Crystal record: BaLi4Se3 (Cmcm)

This crystal was derived from BaCu4Se3 (Cmcm; itself a constructed crystal) by replacing Cu by Li.

We optimised the atoms and lattice with plane-wave r2SCAN in VASP, keeping the symmetry. We then ran the hybrid HSE06 (VASP) on the result. For comparison we relaxed it with PBEsol (VASP) and the machine-learned potential MACE-MPA-0.

Computing times, on virtual CPUs of a shared Intel Xeon server
Method | k-points | One run
r2SCAN (VASP) | 7×7×3 | not given
r2SCAN (GPAW) | 7×7×3 | 10 min on 8 CPUs
PBEsol (VASP) | 7×7×3 | not given
HSE06 (VASP) | 4×4×2 | not given
MACE-MPA-0 | n/a | under 1 s on 1 CPU
One run is the wall time to compute the 16-atom cell from scratch, at fixed geometry with those k-points, plus any analysis of its bands, orbitals and charges, which differs between methods.

An atom moved by 1.3 Å as the cell relaxed, so its bonds may not be those that it was built with. The cell's proportions changed by 27% as it relaxed.

Band gap (eV): r2SCAN gives 2.96, HSE06 gives 3.39, PBEsol gives 2.41
Formation energy (eV/atom): r2SCAN gives −1.661, PBEsol gives −1.444, MACE-MPA-0 gives −1.439
Volume per atom (Å³): r2SCAN gives 21.76, PBEsol gives 21.15, MACE-MPA-0 gives 22.11
Bulk modulus (GPa): MACE-MPA-0 gives 34
Harmonic-mean hole mass (m_e): r2SCAN gives 0.74, PBEsol gives 0.66

In r2SCAN the gap is indirect; the valence edge is mainly Se p; the conduction edge is mainly Ba d.

At 0 K, MACE-MPA-0 finds no imaginary vibration in a supercell of 64 atoms.

data_BaLi4Se3
_symmetry_space_group_name_H-M 'Cmcm'
_symmetry_Int_Tables_number 63
_cell_length_a 4.323
_cell_length_b 13.551
_cell_length_c 11.885
_cell_angle_alpha 90
_cell_angle_beta 90
_cell_angle_gamma 90
loop_
_atom_site_label
_atom_site_fract_x
_atom_site_fract_y
_atom_site_fract_z
Li1 0 0.0366 0.625
Li2 0 0.3283 0.0482
Se1 0 0.4053 0.25
Se2 0 0.1384 0.0565
Ba1 0 0.6983 0.25